Relaxed surfaces of InGaAl2Sb4 (P-42m)

Miller indices refer to the conventional cell with roughly a = 6.2 Å, c = 6.2 Å. A slab's termination, or an adsorbate's site, needn't be the most stable one. Unless it was free, the lattice is the bulk crystal's, which may come from another functional.

A (110) slab (6 Al, 3 Ga, 3 In and 12 Sb atoms), relaxed in r2SCAN+rVV10 with the first 8 atoms held:
24
Lattice="6.2204 0 0 0 8.8257 0 0 0 25.4483" pbc="T T F"
Sb 1.601 4.413 11.583
Sb 1.601 0 11.735
Al 3.11 2.206 11.659
Al 3.11 6.619 11.659
Ga 0 0 13.865
Sb 4.619 2.13 13.865
In 0 4.413 13.865
Sb 4.619 6.695 13.865
Sb 1.542 0 6.872
Sb 1.308 4.413 7.041
Al 2.665 2.236 7.759
Al 2.665 6.589 7.759
In 0.101 0 9.328
Ga 0.042 4.413 9.399
Sb 4.668 2.277 9.482
Sb 4.668 6.549 9.482
Sb 1.645 0 15.979
Al 3.173 2.197 16.138
Sb 1.662 4.413 16.124
Al 3.173 6.628 16.138
Ga 5.782 4.413 17.694
In 5.77 0 17.794
Sb 4.423 2.324 18.51
Sb 4.423 6.502 18.51

A (001) slab (12 Al, 6 Ga, 6 In and 24 Sb atoms), relaxed in r2SCAN+rVV10:
48
Lattice="6.2407 0 0 0 12.4815 0 0 0 33.0011" pbc="T T F"
Ga 2.584 7.527 7.425
In 0.006 0.051 8.326
Sb 4.366 1.943 8.62
Sb 1.058 5.299 8.724
Sb 1.906 10.663 8.675
Sb 5.189 7.355 8.785
Al 3.142 0.09 10.239
Al 6.141 3.298 10.232
Al 3.097 6.325 10.327
Al 0.099 9.335 10.275
Sb 1.588 1.749 11.703
Sb 4.657 10.901 11.722
Sb 4.518 4.656 11.849
Sb 1.721 7.987 11.893
In 0.007 0.086 13.317
In 6.229 6.319 13.329
Ga 3.051 3.16 13.439
Ga 3.188 9.499 13.461
Sb 4.614 1.662 14.976
Sb 1.562 4.708 14.996
Sb 4.675 7.943 15.002
Sb 1.63 11.001 14.991
Al 3.128 0.091 16.538
Al 6.188 3.206 16.498
Al 3.113 6.331 16.464
Al 0.053 9.446 16.503
Sb 1.565 1.702 17.999
Sb 4.61 4.76 18.01
Sb 1.626 7.902 18.025
Sb 4.679 10.949 18.005
Ga 3.053 3.259 19.54
Ga 3.19 9.4 19.562
In 0.012 0.078 19.672
In 6.234 6.327 19.684
Sb 4.52 1.746 21.108
Sb 1.723 10.897 21.152
Sb 1.584 4.66 21.279
Sb 4.653 7.99 21.298
Al 3.144 0.084 22.675
Al 6.142 3.095 22.726
Al 3.099 6.331 22.762
Al 0.099 9.538 22.769
Sb 1.052 1.115 24.216
Sb 4.335 4.422 24.326
Sb 5.183 11.54 24.277
Sb 1.874 8.184 24.381
In 6.235 6.291 24.675
Ga 3.656 1.286 25.576

A (101) slab (6 Al, 3 Ga, 3 In and 12 Sb atoms), relaxed in r2SCAN+rVV10 with the first 8 atoms held:
24
Lattice="6.2407 0 0 0 8.8113 0 0 0 25.4302" pbc="T T F"
Sb 4.627 2.245 11.576
Al 0 4.377 11.581
Sb 4.627 6.509 11.587
In 0 8.783 11.581
Sb 1.614 4.375 13.713
Al 3.12 2.167 13.784
Ga 3.12 6.573 13.784
Sb 1.614 8.77 13.855
Sb 4.397 2.078 6.944
Sb 4.436 6.688 6.942
In 5.8 4.371 7.646
Al 5.789 8.798 7.746
Ga 3.18 2.191 9.322
Al 3.186 6.586 9.309
Sb 1.665 8.799 9.315
Sb 1.656 4.382 9.463
Sb 4.682 2.093 15.95
Sb 4.671 6.635 15.951
Al 0.045 8.764 16.05
In 0.092 4.369 16.105
Ga 2.68 2.133 17.66
Al 2.66 6.58 17.659
Sb 1.344 8.776 18.4
Sb 1.539 4.343 18.558

A (102) slab (8 Al, 4 Ga, 4 In and 16 Sb atoms), relaxed in r2SCAN+rVV10 with the first 13 atoms held:
32
Lattice="6.2407 0 0 0 13.9456 0 0 0 26.1534" pbc="T T F"
Sb 1.614 7.63 10.715
In 0 2.775 11.345
Al 3.12 9.747 11.345
Sb 1.614 11.865 11.976
Sb 4.627 4.933 12.058
Al 0 6.955 12.737
Ga 3.12 13.927 12.737
Sb 4.627 8.976 13.416
Sb 1.614 2.044 13.498
Al 3.12 4.162 14.129
In 0 11.135 14.129
Sb 1.614 6.28 14.76
Sb 4.627 13.293 14.842
Sb 1.244 13.38 7.731
Ga 3.023 11.782 8.578
Sb 1.424 3.679 8.916
Al 2.565 1.326 9.097
In 5.344 6.912 9.184
Sb 4.847 10.162 9.255
Al 6.194 12.448 9.96
Ga 2.942 5.434 10.145
Sb 4.602 0.589 10.583
Al 6.211 1.385 15.589
Ga 3.19 8.271 15.567
Sb 1.805 10.407 16.193
Sb 4.423 3.289 16.304
In 5.745 5.726 16.545
Al 3.074 12.673 16.952
Al 5.844 10.094 17.589
Sb 1.052 0.313 17.819
Sb 4.457 7.829 17.861
Sb 5.187 12.394 18.671

A (101) slab (12 Al, 6 Ga, 6 In and 24 Sb atoms), relaxed in r2SCAN+rVV10:
48
Lattice="8.8113 0 0 0 12.4815 0 0 0 27.6981" pbc="T T F"
Sb 8.784 10.892 6.873
Sb 4.385 11.129 7.05
Ga 2.205 9.885 7.747
Al 6.559 9.863 7.805
Sb 2.262 1.68 9.138
Sb 6.475 1.72 9.128
In 8.763 0.091 9.251
Al 4.38 0.083 9.385
Sb 2.25 7.816 9.447
Sb 6.499 7.81 9.503
In 8.786 6.335 9.962
Al 4.368 6.392 10.044
Al 2.151 2.817 11.489
Ga 6.591 2.797 11.495
Sb 4.375 10.823 11.503
Sb 4.38 4.344 11.63
Sb 8.769 10.868 11.577
Al 2.151 9.342 11.733
Sb 8.766 4.345 11.837
Ga 6.587 9.36 11.782
Sb 2.091 1.484 13.826
Sb 6.642 1.489 13.837
In 4.357 6.1 13.849
In 4.368 12.341 13.849
Al 8.77 12.347 13.8
Al 8.766 6.106 13.898
Sb 2.083 7.73 13.861
Sb 6.634 7.725 13.872
Ga 2.138 3.12 15.916
Sb 8.77 10.586 15.861
Al 6.574 3.101 15.965
Sb 8.767 4.627 16.121
Sb 4.345 10.584 16.068
Sb 4.35 4.583 16.195
Ga 2.134 9.037 16.203
Al 6.574 9.058 16.209
In 8.751 0.094 17.736
Al 4.357 0.152 17.654
Sb 2.226 1.569 18.195
Sb 6.475 1.575 18.251
Al 4.345 6.324 18.313
In 8.773 6.332 18.448
Sb 6.463 7.921 18.56
Sb 2.25 7.96 18.57
Al 2.166 3.623 19.893
Ga 6.52 3.645 19.951
Sb 4.34 4.889 20.648
Sb 8.753 4.651 20.825

A (110) slab (12 Al, 6 Ga, 6 In and 24 Sb atoms), relaxed in r2SCAN+rVV10:
48
Lattice="8.8257 0 0 0 12.4408 0 0 0 27.7309" pbc="T T F"
Sb 0 10.83 6.911
Sb 4.413 11.11 7.052
Al 2.251 9.835 7.788
Al 6.574 9.835 7.788
Sb 2.305 1.706 9.123
Sb 6.521 1.706 9.123
In 0 0.107 9.265
Ga 4.413 0.115 9.384
Sb 2.296 7.764 9.488
Sb 6.53 7.764 9.488
In 0 6.305 9.974
Ga 4.413 6.351 10.076
Al 2.183 2.805 11.499
Al 6.643 2.805 11.499
Sb 4.413 10.791 11.488
Sb 0 10.835 11.592
Sb 4.413 4.33 11.679
Al 2.194 9.313 11.762
Al 6.632 9.313 11.762
Sb 0 4.343 11.87
Sb 2.128 1.477 13.842
Sb 6.698 1.477 13.842
Ga 0 12.312 13.798
In 4.413 12.303 13.832
Ga 0 6.091 13.933
In 4.413 6.083 13.899
Sb 2.128 7.697 13.888
Sb 6.698 7.697 13.888
Sb 0 10.563 15.861
Al 2.194 3.092 15.969
Al 6.632 3.092 15.969
Sb 0 4.614 16.139
Sb 4.413 10.55 16.051
Sb 4.413 4.57 16.243
Al 2.183 9.025 16.231
Al 6.643 9.025 16.231
Ga 4.413 0.131 17.655
In 0 0.085 17.757
Sb 2.296 1.544 18.243
Sb 6.53 1.544 18.243
Ga 4.413 6.335 18.347
In 0 6.327 18.465
Sb 2.305 7.927 18.608
Sb 6.521 7.927 18.608
Al 2.251 3.615 19.943
Al 6.574 3.615 19.943
Sb 4.413 4.89 20.679
Sb 0 4.61 20.82
